Relaxed surfaces of CdNb2O6 (Pbcn)

Miller indices refer to the conventional cell with roughly a = 14.9 Å, b = 5.9 Å, c = 5.2 Å. A slab's termination, or an adsorbate's site, needn't be the most stable one. Unless it was free, the lattice is the bulk crystal's, which may come from another functional.

A (010) slab with O added as an adsorbate (8 Cd, 16 Nb and 49 O atoms), relaxed in r2SCAN with the first 48 atoms held:
73
Lattice="5.1355 0 0 0 14.8401 0 0 0 25.5028" pbc="T T F"
O 0.205 1.554 6.031
O 2.363 13.286 6.031
O 4.717 6.027 6.314
O 2.986 8.813 6.314
O 2.839 3.622 6.403
O 4.865 11.218 6.403
Cd 1.284 7.42 6.798
Nb 1.376 2.466 7.017
Nb 1.191 12.374 7.017
Cd 3.852 0 7.167
Nb 3.861 4.931 7.439
Nb 3.842 9.909 7.439
O 0.325 3.754 7.944
O 2.243 11.086 7.944
O 2.213 1.168 7.974
O 2.292 5.896 7.999
O 0.275 8.944 7.999
O 0.355 13.672 7.974
O 4.849 5.903 9.067
O 2.854 8.937 9.067
O 4.663 1.356 9.214
O 3.04 13.484 9.214
O 2.938 3.777 9.3
O 4.765 11.063 9.3
Nb 1.296 5.004 9.648
Nb 1.272 9.836 9.648
Cd 1.284 0 9.754
Nb 3.919 2.469 10.401
Cd 3.852 7.42 10.353
Nb 3.785 12.371 10.401
O 0.416 3.681 10.762
O 2.005 6.17 10.808
O 0.563 8.67 10.808
O 2.152 11.159 10.762
O 2.346 1.543 11.001
O 0.222 13.297 11.001
O 4.914 1.543 12.002
O 2.789 13.297 12.002
O 2.983 3.681 12.241
O 4.573 6.17 12.195
O 3.13 8.67 12.195
O 4.72 11.159 12.241
Nb 1.351 2.469 12.602
Cd 1.284 7.42 12.65
Nb 1.217 12.371 12.602
Cd 3.852 0 13.248
Nb 3.864 5.004 13.355
Nb 3.84 9.836 13.355
O 0.383 3.792 13.693
O 2.195 11.068 13.701
O 2.049 1.315 13.765
O 0.466 13.489 13.792
O 2.289 5.916 13.928
O 0.287 8.936 13.933
O 4.875 5.926 14.976
O 2.842 8.947 15.003
O 2.929 13.66 15.024
O 4.718 1.213 15.106
O 2.92 3.77 15.127
O 4.798 11.075 15.056
Nb 1.327 4.982 15.549
Nb 1.264 9.893 15.56
Cd 1.171 14.705 15.795
Nb 3.729 12.345 15.986
Nb 3.991 2.503 16.126
Cd 3.869 7.423 16.214
O 0.276 3.725 16.594
O 2.266 11.209 16.605
O 2.155 6.088 16.686
O 0.417 8.807 16.696
O 2.297 1.65 16.85
O 4.908 13.238 16.982
O 3.473 1.588 17.741

A (010) slab with O added as an adsorbate (8 Cd, 16 Nb and 49 O atoms), relaxed in r2SCAN with the first 48 atoms held:
73
Lattice="5.1355 0 0 0 14.8401 0 0 0 25.5028" pbc="T T F"
O 0.205 1.554 6.031
O 2.363 13.286 6.031
O 4.717 6.027 6.314
O 2.986 8.813 6.314
O 2.839 3.622 6.403
O 4.865 11.218 6.403
Cd 1.284 7.42 6.798
Nb 1.376 2.466 7.017
Nb 1.191 12.374 7.017
Cd 3.852 0 7.167
Nb 3.861 4.931 7.439
Nb 3.842 9.909 7.439
O 0.325 3.754 7.944
O 2.243 11.086 7.944
O 2.213 1.168 7.974
O 2.292 5.896 7.999
O 0.275 8.944 7.999
O 0.355 13.672 7.974
O 4.849 5.903 9.067
O 2.854 8.937 9.067
O 4.663 1.356 9.214
O 3.04 13.484 9.214
O 2.938 3.777 9.3
O 4.765 11.063 9.3
Nb 1.296 5.004 9.648
Nb 1.272 9.836 9.648
Cd 1.284 0 9.754
Nb 3.919 2.469 10.401
Cd 3.852 7.42 10.353
Nb 3.785 12.371 10.401
O 0.416 3.681 10.762
O 2.005 6.17 10.808
O 0.563 8.67 10.808
O 2.152 11.159 10.762
O 2.346 1.543 11.001
O 0.222 13.297 11.001
O 4.914 1.543 12.002
O 2.789 13.297 12.002
O 2.983 3.681 12.241
O 4.573 6.17 12.195
O 3.13 8.67 12.195
O 4.72 11.159 12.241
Nb 1.351 2.469 12.602
Cd 1.284 7.42 12.65
Nb 1.217 12.371 12.602
Cd 3.852 0 13.248
Nb 3.864 5.004 13.355
Nb 3.84 9.836 13.355
O 0.394 3.806 13.667
O 2.188 11.061 13.697
O 2.105 1.394 13.821
O 0.451 13.479 13.789
O 2.285 5.934 13.933
O 0.279 8.922 13.934
O 4.859 5.924 14.967
O 2.834 8.949 15.003
O 2.886 13.615 14.991
O 4.68 1.154 15.094
O 2.913 3.789 15.108
O 4.778 11.061 15.058
Nb 1.342 5.018 15.525
Nb 1.241 9.871 15.556
Cd 1.061 14.593 15.836
Nb 3.588 2.249 16.047
Nb 3.666 12.313 15.974
Cd 3.875 7.428 16.215
O 2.207 11.203 16.61
O 0.442 3.803 16.699
O 2.15 6.147 16.653
O 0.406 8.794 16.707
O 2.334 1.267 16.821
O 4.806 13.207 17.018
O 4.724 2.996 17.471

A (010) slab with O added as an adsorbate (8 Cd, 16 Nb and 49 O atoms), relaxed in r2SCAN with the first 48 atoms held:
73
Lattice="5.1355 0 0 0 14.8401 0 0 0 25.5028" pbc="T T F"
O 0.205 1.554 6.031
O 2.363 13.286 6.031
O 4.717 6.027 6.314
O 2.986 8.813 6.314
O 2.839 3.622 6.403
O 4.865 11.218 6.403
Cd 1.284 7.42 6.798
Nb 1.376 2.466 7.017
Nb 1.191 12.374 7.017
Cd 3.852 0 7.167
Nb 3.861 4.931 7.439
Nb 3.842 9.909 7.439
O 0.325 3.754 7.944
O 2.243 11.086 7.944
O 2.213 1.168 7.974
O 2.292 5.896 7.999
O 0.275 8.944 7.999
O 0.355 13.672 7.974
O 4.849 5.903 9.067
O 2.854 8.937 9.067
O 4.663 1.356 9.214
O 3.04 13.484 9.214
O 2.938 3.777 9.3
O 4.765 11.063 9.3
Nb 1.296 5.004 9.648
Nb 1.272 9.836 9.648
Cd 1.284 0 9.754
Nb 3.919 2.469 10.401
Cd 3.852 7.42 10.353
Nb 3.785 12.371 10.401
O 0.416 3.681 10.762
O 2.005 6.17 10.808
O 0.563 8.67 10.808
O 2.152 11.159 10.762
O 2.346 1.543 11.001
O 0.222 13.297 11.001
O 4.914 1.543 12.002
O 2.789 13.297 12.002
O 2.983 3.681 12.241
O 4.573 6.17 12.195
O 3.13 8.67 12.195
O 4.72 11.159 12.241
Nb 1.351 2.469 12.602
Cd 1.284 7.42 12.65
Nb 1.217 12.371 12.602
Cd 3.852 0 13.248
Nb 3.864 5.004 13.355
Nb 3.84 9.836 13.355
O 0.371 3.774 13.702
O 2.201 11.072 13.75
O 2.099 1.355 13.791
O 0.503 13.526 13.754
O 2.278 5.895 13.934
O 0.294 8.951 13.951
O 2.806 8.881 14.914
O 4.777 1.17 15.023
O 4.855 5.894 15.005
O 4.795 11.118 15.018
O 2.937 13.621 15.02
O 2.893 3.754 15.064
Nb 1.273 9.914 15.548
Nb 1.29 4.931 15.564
Cd 1.323 0.02 15.757
Nb 3.947 2.466 15.987
Nb 3.734 12.331 16.037
Cd 3.813 7.427 16.174
O 0.274 3.621 16.602
O 0.376 8.843 16.645
O 2.134 6.029 16.693
O 1.772 11.64 16.706
O 2.805 10.606 16.901
O 4.884 13.314 16.94
O 2.776 1.553 16.97

A (010) slab with O added as an adsorbate (8 Cd, 16 Nb and 49 O atoms), relaxed in r2SCAN with the first 48 atoms held:
73
Lattice="5.1355 0 0 0 14.8401 0 0 0 25.5028" pbc="T T F"
O 0.205 1.554 6.031
O 2.363 13.286 6.031
O 4.717 6.027 6.314
O 2.986 8.813 6.314
O 2.839 3.622 6.403
O 4.865 11.218 6.403
Cd 1.284 7.42 6.798
Nb 1.376 2.466 7.017
Nb 1.191 12.374 7.017
Cd 3.852 0 7.167
Nb 3.861 4.931 7.439
Nb 3.842 9.909 7.439
O 0.325 3.754 7.944
O 2.243 11.086 7.944
O 2.213 1.168 7.974
O 2.292 5.896 7.999
O 0.275 8.944 7.999
O 0.355 13.672 7.974
O 4.849 5.903 9.067
O 2.854 8.937 9.067
O 4.663 1.356 9.214
O 3.04 13.484 9.214
O 2.938 3.777 9.3
O 4.765 11.063 9.3
Nb 1.296 5.004 9.648
Nb 1.272 9.836 9.648
Cd 1.284 0 9.754
Nb 3.919 2.469 10.401
Cd 3.852 7.42 10.353
Nb 3.785 12.371 10.401
O 0.416 3.681 10.762
O 2.005 6.17 10.808
O 0.563 8.67 10.808
O 2.152 11.159 10.762
O 2.346 1.543 11.001
O 0.222 13.297 11.001
O 4.914 1.543 12.002
O 2.789 13.297 12.002
O 2.983 3.681 12.241
O 4.573 6.17 12.195
O 3.13 8.67 12.195
O 4.72 11.159 12.241
Nb 1.351 2.469 12.602
Cd 1.284 7.42 12.65
Nb 1.217 12.371 12.602
Cd 3.852 0 13.248
Nb 3.864 5.004 13.355
Nb 3.84 9.836 13.355
O 2.065 1.316 13.743
O 0.363 3.768 13.713
O 2.161 11.032 13.696
O 0.539 13.486 13.825
O 2.3 5.943 13.928
O 0.262 8.897 13.928
O 3.189 13.411 14.942
O 4.882 5.908 14.982
O 2.806 8.887 14.987
O 2.927 3.801 15.092
O 4.657 1.083 15.173
O 4.718 10.994 15.164
Nb 1.355 4.995 15.554
Nb 1.194 9.738 15.558
Cd 0.595 14.347 15.992
Nb 4.076 2.6 16.09
Cd 3.815 7.347 16.237
O 2.671 13.887 16.236
Nb 3.622 12.075 16.32
O 0.449 3.686 16.607
O 2.141 6.094 16.733
O 0.374 8.648 16.695
O 2.174 10.938 16.776
O 4.875 12.731 17.388
O 3.248 2.058 17.492

A (010) slab with O added as an adsorbate (8 Cd, 16 Nb and 49 O atoms), relaxed in r2SCAN with the first 48 atoms held:
73
Lattice="5.1355 0 0 0 14.8401 0 0 0 25.5028" pbc="T T F"
O 0.205 1.554 6.031
O 2.363 13.286 6.031
O 4.717 6.027 6.314
O 2.986 8.813 6.314
O 2.839 3.622 6.403
O 4.865 11.218 6.403
Cd 1.284 7.42 6.798
Nb 1.376 2.466 7.017
Nb 1.191 12.374 7.017
Cd 3.852 0 7.167
Nb 3.861 4.931 7.439
Nb 3.842 9.909 7.439
O 0.325 3.754 7.944
O 2.243 11.086 7.944
O 2.213 1.168 7.974
O 2.292 5.896 7.999
O 0.275 8.944 7.999
O 0.355 13.672 7.974
O 4.849 5.903 9.067
O 2.854 8.937 9.067
O 4.663 1.356 9.214
O 3.04 13.484 9.214
O 2.938 3.777 9.3
O 4.765 11.063 9.3
Nb 1.296 5.004 9.648
Nb 1.272 9.836 9.648
Cd 1.284 0 9.754
Nb 3.919 2.469 10.401
Cd 3.852 7.42 10.353
Nb 3.785 12.371 10.401
O 0.416 3.681 10.762
O 2.005 6.17 10.808
O 0.563 8.67 10.808
O 2.152 11.159 10.762
O 2.346 1.543 11.001
O 0.222 13.297 11.001
O 4.914 1.543 12.002
O 2.789 13.297 12.002
O 2.983 3.681 12.241
O 4.573 6.17 12.195
O 3.13 8.67 12.195
O 4.72 11.159 12.241
Nb 1.351 2.469 12.602
Cd 1.284 7.42 12.65
Nb 1.217 12.371 12.602
Cd 3.852 0 13.248
Nb 3.864 5.004 13.355
Nb 3.84 9.836 13.355
O 0.383 3.784 13.694
O 2.205 11.068 13.726
O 2.1 1.352 13.792
O 0.537 13.507 13.783
O 2.292 5.923 13.934
O 0.276 8.916 13.926
O 4.783 1.209 14.973
O 4.872 5.898 14.998
O 2.816 8.913 14.998
O 2.922 3.783 15.054
O 4.746 11.045 15.091
O 3.058 13.665 15.115
Nb 1.319 4.954 15.557
Nb 1.211 9.816 15.551
Cd 1.431 0.197 15.833
Nb 4.014 2.51 15.973
Nb 3.615 12.246 16.06
Cd 3.819 7.384 16.226
O 0.348 3.636 16.599
O 2.166 11.133 16.62
O 2.148 6.04 16.712
O 0.38 8.725 16.692
O 2.865 1.636 17.001
O 4.794 12.894 17.312
O 0.644 13.856 17.506

A (010) slab with OH added as an adsorbate (8 Cd, 1 H, 16 Nb and 49 O atoms, net moment 1 μB), relaxed in r2SCAN with the first 48 atoms held:
74
Lattice="5.1355 0 0 0 14.8401 0 0 0 25.5028" pbc="T T F"
O 0.205 1.554 6.031
O 2.363 13.286 6.031
O 4.717 6.027 6.314
O 2.986 8.813 6.314
O 2.839 3.622 6.403
O 4.865 11.218 6.403
Cd 1.284 7.42 6.798
Nb 1.376 2.466 7.017
Nb 1.191 12.374 7.017
Cd 3.852 0 7.167
Nb 3.861 4.931 7.439
Nb 3.842 9.909 7.439
O 0.325 3.754 7.944
O 2.243 11.086 7.944
O 2.213 1.168 7.974
O 2.292 5.896 7.999
O 0.275 8.944 7.999
O 0.355 13.672 7.974
O 4.849 5.903 9.067
O 2.854 8.937 9.067
O 4.663 1.356 9.214
O 3.04 13.484 9.214
O 2.938 3.777 9.3
O 4.765 11.063 9.3
Nb 1.296 5.004 9.648
Nb 1.272 9.836 9.648
Cd 1.284 0 9.754
Nb 3.919 2.469 10.401
Cd 3.852 7.42 10.353
Nb 3.785 12.371 10.401
O 0.416 3.681 10.762
O 2.005 6.17 10.808
O 0.563 8.67 10.808
O 2.152 11.159 10.762
O 2.346 1.543 11.001
O 0.222 13.297 11.001
O 4.914 1.543 12.002
O 2.789 13.297 12.002
O 2.983 3.681 12.241
O 4.573 6.17 12.195
O 3.13 8.67 12.195
O 4.72 11.159 12.241
Nb 1.351 2.469 12.602
Cd 1.284 7.42 12.65
Nb 1.217 12.371 12.602
Cd 3.852 0 13.248
Nb 3.864 5.004 13.355
Nb 3.84 9.836 13.355
O 0.403 3.812 13.664
O 2.181 11.056 13.692
O 2.008 1.293 13.765
O 0.448 13.493 13.781
O 2.288 5.907 13.927
O 0.278 8.922 13.934
O 4.855 5.908 15.006
O 2.832 8.944 15.001
O 2.91 13.614 14.961
O 2.968 3.763 15.15
O 4.786 11.064 15.054
O 4.621 1.221 15.287
Nb 1.329 4.995 15.542
Nb 1.249 9.882 15.559
Cd 1.121 14.694 15.725
Nb 3.698 12.335 15.972
Cd 3.856 7.429 16.232
Nb 3.924 2.606 16.294
O 0.448 3.613 16.522
O 2.234 11.204 16.603
O 2.144 6.106 16.685
O 0.404 8.801 16.703
O 2.686 1.095 16.759
O 4.855 13.231 16.984
O 3.472 3.021 18.127
H 3.049 2.405 18.731

A (010) slab with OH added as an adsorbate (8 Cd, 1 H, 16 Nb and 49 O atoms, net moment 1 μB), relaxed in r2SCAN with the first 48 atoms held:
74
Lattice="5.1355 0 0 0 14.8401 0 0 0 25.5028" pbc="T T F"
O 0.205 1.554 6.031
O 2.363 13.286 6.031
O 4.717 6.027 6.314
O 2.986 8.813 6.314
O 2.839 3.622 6.403
O 4.865 11.218 6.403
Cd 1.284 7.42 6.798
Nb 1.376 2.466 7.017
Nb 1.191 12.374 7.017
Cd 3.852 0 7.167
Nb 3.861 4.931 7.439
Nb 3.842 9.909 7.439
O 0.325 3.754 7.944
O 2.243 11.086 7.944
O 2.213 1.168 7.974
O 2.292 5.896 7.999
O 0.275 8.944 7.999
O 0.355 13.672 7.974
O 4.849 5.903 9.067
O 2.854 8.937 9.067
O 4.663 1.356 9.214
O 3.04 13.484 9.214
O 2.938 3.777 9.3
O 4.765 11.063 9.3
Nb 1.296 5.004 9.648
Nb 1.272 9.836 9.648
Cd 1.284 0 9.754
Nb 3.919 2.469 10.401
Cd 3.852 7.42 10.353
Nb 3.785 12.371 10.401
O 0.416 3.681 10.762
O 2.005 6.17 10.808
O 0.563 8.67 10.808
O 2.152 11.159 10.762
O 2.346 1.543 11.001
O 0.222 13.297 11.001
O 4.914 1.543 12.002
O 2.789 13.297 12.002
O 2.983 3.681 12.241
O 4.573 6.17 12.195
O 3.13 8.67 12.195
O 4.72 11.159 12.241
Nb 1.351 2.469 12.602
Cd 1.284 7.42 12.65
Nb 1.217 12.371 12.602
Cd 3.852 0 13.248
Nb 3.864 5.004 13.355
Nb 3.84 9.836 13.355
O 0.377 3.776 13.696
O 2.17 11.032 13.665
O 2.106 1.347 13.787
O 0.549 13.532 13.782
O 2.281 5.901 13.934
O 0.277 8.916 13.929
O 4.794 1.194 14.993
O 4.859 5.887 15.005
O 2.819 8.892 14.954
O 2.902 3.755 15.058
O 3.094 13.626 15.104
O 4.789 11.068 15.177
Nb 1.221 9.831 15.538
Nb 1.299 4.932 15.561
Cd 1.387 0.059 15.737
Nb 3.972 2.474 15.976
Cd 3.816 7.405 16.213
Nb 3.873 12.456 16.218
O 0.298 3.617 16.602
O 2.423 10.989 16.551
O 2.145 6.017 16.7
O 0.408 8.726 16.686
O 0.201 13.304 16.91
O 2.812 1.543 16.958
H 1.662 12.877 17.647
O 2.628 12.707 17.847

A (010) slab with OH added as an adsorbate (8 Cd, 1 H, 16 Nb and 49 O atoms, net moment 1 μB), relaxed in r2SCAN with the first 48 atoms held:
74
Lattice="5.1355 0 0 0 14.8401 0 0 0 25.5028" pbc="T T F"
O 0.205 1.554 6.031
O 2.363 13.286 6.031
O 4.717 6.027 6.314
O 2.986 8.813 6.314
O 2.839 3.622 6.403
O 4.865 11.218 6.403
Cd 1.284 7.42 6.798
Nb 1.376 2.466 7.017
Nb 1.191 12.374 7.017
Cd 3.852 0 7.167
Nb 3.861 4.931 7.439
Nb 3.842 9.909 7.439
O 0.325 3.754 7.944
O 2.243 11.086 7.944
O 2.213 1.168 7.974
O 2.292 5.896 7.999
O 0.275 8.944 7.999
O 0.355 13.672 7.974
O 4.849 5.903 9.067
O 2.854 8.937 9.067
O 4.663 1.356 9.214
O 3.04 13.484 9.214
O 2.938 3.777 9.3
O 4.765 11.063 9.3
Nb 1.296 5.004 9.648
Nb 1.272 9.836 9.648
Cd 1.284 0 9.754
Nb 3.919 2.469 10.401
Cd 3.852 7.42 10.353
Nb 3.785 12.371 10.401
O 0.416 3.681 10.762
O 2.005 6.17 10.808
O 0.563 8.67 10.808
O 2.152 11.159 10.762
O 2.346 1.543 11.001
O 0.222 13.297 11.001
O 4.914 1.543 12.002
O 2.789 13.297 12.002
O 2.983 3.681 12.241
O 4.573 6.17 12.195
O 3.13 8.67 12.195
O 4.72 11.159 12.241
Nb 1.351 2.469 12.602
Cd 1.284 7.42 12.65
Nb 1.217 12.371 12.602
Cd 3.852 0 13.248
Nb 3.864 5.004 13.355
Nb 3.84 9.836 13.355
O 0.377 3.779 13.692
O 2.163 11.04 13.676
O 2.11 1.353 13.794
O 0.542 13.549 13.76
O 2.277 5.892 13.938
O 0.272 8.93 13.931
O 4.801 1.208 14.982
O 4.852 5.878 15.015
O 2.823 8.92 14.965
O 3.041 13.582 15.03
O 2.901 3.74 15.083
O 4.775 11.092 15.203
Nb 1.305 4.942 15.561
Nb 1.233 9.873 15.562
Cd 1.394 0.057 15.703
Nb 3.99 2.471 15.99
Cd 3.832 7.436 16.203
Nb 3.701 12.401 16.2
O 0.317 3.598 16.604
O 2.298 11.101 16.587
O 2.151 6.026 16.695
O 0.422 8.741 16.692
O 0.293 13.218 16.749
O 2.905 1.471 17.014
O 3.414 13.413 17.867
H 3.45 14.383 17.897

A (010) slab (8 Cd, 16 Nb and 48 O atoms), relaxed in r2SCAN with the first 48 atoms held:
72
Lattice="5.1355 0 0 0 14.8401 0 0 0 25.5028" pbc="T T F"
O 0.205 1.554 6.031
O 2.363 13.286 6.031
O 4.717 6.027 6.314
O 2.986 8.813 6.314
O 2.839 3.622 6.403
O 4.865 11.218 6.403
Cd 1.284 7.42 6.798
Nb 1.376 2.466 7.017
Nb 1.191 12.374 7.017
Cd 3.852 0 7.167
Nb 3.861 4.931 7.439
Nb 3.842 9.909 7.439
O 0.325 3.754 7.944
O 2.243 11.086 7.944
O 2.213 1.168 7.974
O 2.292 5.896 7.999
O 0.275 8.944 7.999
O 0.355 13.672 7.974
O 4.849 5.903 9.067
O 2.854 8.937 9.067
O 4.663 1.356 9.214
O 3.04 13.484 9.214
O 2.938 3.777 9.3
O 4.765 11.063 9.3
Nb 1.296 5.004 9.648
Nb 1.272 9.836 9.648
Cd 1.284 0 9.754
Nb 3.919 2.469 10.401
Cd 3.852 7.42 10.353
Nb 3.785 12.371 10.401
O 0.416 3.681 10.762
O 2.005 6.17 10.808
O 0.563 8.67 10.808
O 2.152 11.159 10.762
O 2.346 1.543 11.001
O 0.222 13.297 11.001
O 4.914 1.543 12.002
O 2.789 13.297 12.002
O 2.983 3.681 12.241
O 4.573 6.17 12.195
O 3.13 8.67 12.195
O 4.72 11.159 12.241
Nb 1.351 2.469 12.602
Cd 1.284 7.42 12.65
Nb 1.217 12.371 12.602
Cd 3.852 0 13.248
Nb 3.864 5.004 13.355
Nb 3.84 9.836 13.355
O 0.371 3.778 13.703
O 2.196 11.063 13.703
O 2.093 1.356 13.79
O 0.475 13.485 13.789
O 2.282 5.903 13.938
O 0.286 8.937 13.936
O 4.779 1.171 15.025
O 4.859 5.895 15.007
O 2.841 8.943 15.004
O 2.924 13.671 15.027
O 2.892 3.753 15.059
O 4.809 11.085 15.061
Nb 1.293 4.93 15.564
Nb 1.272 9.91 15.565
Cd 1.283 -0.001 15.828
Nb 3.944 2.465 15.986
Nb 3.758 12.375 15.986
Cd 3.851 7.423 16.203
O 0.272 3.621 16.601
O 2.294 11.218 16.599
O 2.149 6.025 16.691
O 0.42 8.811 16.69
O 2.774 1.553 16.974
O 4.927 13.291 16.969

A (010) slab (8 Cd, 16 Nb and 48 O atoms), relaxed in HSE06+D4 with the first 48 atoms held:
72
Lattice="5.1355 0 0 0 14.8401 0 0 0 25.5028" pbc="T T F"
O 0.205 1.554 6.031
O 2.363 13.286 6.031
O 4.717 6.027 6.314
O 2.986 8.813 6.314
O 2.839 3.622 6.403
O 4.865 11.218 6.403
Cd 1.284 7.42 6.798
Nb 1.376 2.466 7.017
Nb 1.191 12.374 7.017
Cd 3.852 0 7.167
Nb 3.861 4.931 7.439
Nb 3.842 9.909 7.439
O 0.325 3.754 7.944
O 2.243 11.086 7.944
O 2.213 1.168 7.974
O 2.292 5.896 7.999
O 0.275 8.944 7.999
O 0.355 13.672 7.974
O 4.849 5.903 9.067
O 2.854 8.937 9.067
O 4.663 1.356 9.214
O 3.04 13.484 9.214
O 2.938 3.777 9.3
O 4.765 11.063 9.3
Nb 1.296 5.004 9.648
Nb 1.272 9.836 9.648
Cd 1.284 0 9.754
Nb 3.919 2.469 10.401
Cd 3.852 7.42 10.353
Nb 3.785 12.371 10.401
O 0.416 3.681 10.762
O 2.005 6.17 10.808
O 0.563 8.67 10.808
O 2.152 11.159 10.762
O 2.346 1.543 11.001
O 0.222 13.297 11.001
O 4.914 1.543 12.002
O 2.789 13.297 12.002
O 2.983 3.681 12.241
O 4.573 6.17 12.195
O 3.13 8.67 12.195
O 4.72 11.159 12.241
Nb 1.351 2.469 12.602
Cd 1.284 7.42 12.65
Nb 1.217 12.371 12.602
Cd 3.852 0 13.248
Nb 3.864 5.004 13.355
Nb 3.84 9.836 13.355
O 0.369 3.772 13.687
O 2.199 11.068 13.687
O 2.091 1.365 13.773
O 0.477 13.475 13.773
O 2.287 5.895 13.913
O 0.281 8.945 13.913
O 4.784 1.165 15.035
O 2.905 3.767 15.037
O 4.866 5.887 14.977
O 2.837 8.953 14.977
O 4.798 11.073 15.037
O 2.919 13.675 15.035
Nb 1.307 4.937 15.524
Nb 1.261 9.903 15.524
Cd 1.284 0 15.763
Nb 3.974 2.496 15.96
Nb 3.729 12.344 15.96
Cd 3.852 7.42 16.152
O 0.295 3.641 16.558
O 2.142 6.03 16.639
O 0.426 8.81 16.639
O 2.272 11.199 16.558
O 2.835 1.633 16.978
O 4.868 13.207 16.978

A (010) slab with O added as an adsorbate (8 Cd, 16 Nb and 49 O atoms), relaxed in HSE06+D4 with the first 48 atoms held:
73
Lattice="5.1355 0 0 0 14.8401 0 0 0 25.5028" pbc="T T F"
O 0.205 1.554 6.031
O 2.363 13.286 6.031
O 4.717 6.027 6.314
O 2.986 8.813 6.314
O 2.839 3.622 6.403
O 4.865 11.218 6.403
Cd 1.284 7.42 6.798
Nb 1.376 2.466 7.017
Nb 1.191 12.374 7.017
Cd 3.852 0 7.167
Nb 3.861 4.931 7.439
Nb 3.842 9.909 7.439
O 0.325 3.754 7.944
O 2.243 11.086 7.944
O 2.213 1.168 7.974
O 2.292 5.896 7.999
O 0.275 8.944 7.999
O 0.355 13.672 7.974
O 4.849 5.903 9.067
O 2.854 8.937 9.067
O 4.663 1.356 9.214
O 3.04 13.484 9.214
O 2.938 3.777 9.3
O 4.765 11.063 9.3
Nb 1.296 5.004 9.648
Nb 1.272 9.836 9.648
Cd 1.284 0 9.754
Nb 3.919 2.469 10.401
Cd 3.852 7.42 10.353
Nb 3.785 12.371 10.401
O 0.416 3.681 10.762
O 2.005 6.17 10.808
O 0.563 8.67 10.808
O 2.152 11.159 10.762
O 2.346 1.543 11.001
O 0.222 13.297 11.001
O 4.914 1.543 12.002
O 2.789 13.297 12.002
O 2.983 3.681 12.241
O 4.573 6.17 12.195
O 3.13 8.67 12.195
O 4.72 11.159 12.241
Nb 1.351 2.469 12.602
Cd 1.284 7.42 12.65
Nb 1.217 12.371 12.602
Cd 3.852 0 13.248
Nb 3.864 5.004 13.355
Nb 3.84 9.836 13.355
O 0.382 3.789 13.677
O 2.196 11.071 13.685
O 2.046 1.329 13.752
O 0.468 13.477 13.777
O 2.291 5.903 13.908
O 0.282 8.946 13.914
O 4.877 5.916 14.954
O 2.837 8.957 14.98
O 4.79 11.07 15.031
O 2.92 13.661 15.02
O 4.722 1.213 15.099
O 2.926 3.774 15.102
Nb 1.328 4.974 15.509
Nb 1.258 9.899 15.52
Cd 1.169 14.706 15.777
Nb 3.716 12.335 15.95
Nb 3.999 2.511 16.088
Cd 3.865 7.421 16.159
O 0.277 3.723 16.543
O 2.146 6.073 16.633
O 0.421 8.82 16.644
O 2.259 11.208 16.556
O 2.328 1.66 16.812
O 4.88 13.207 16.949
O 3.481 1.613 17.696
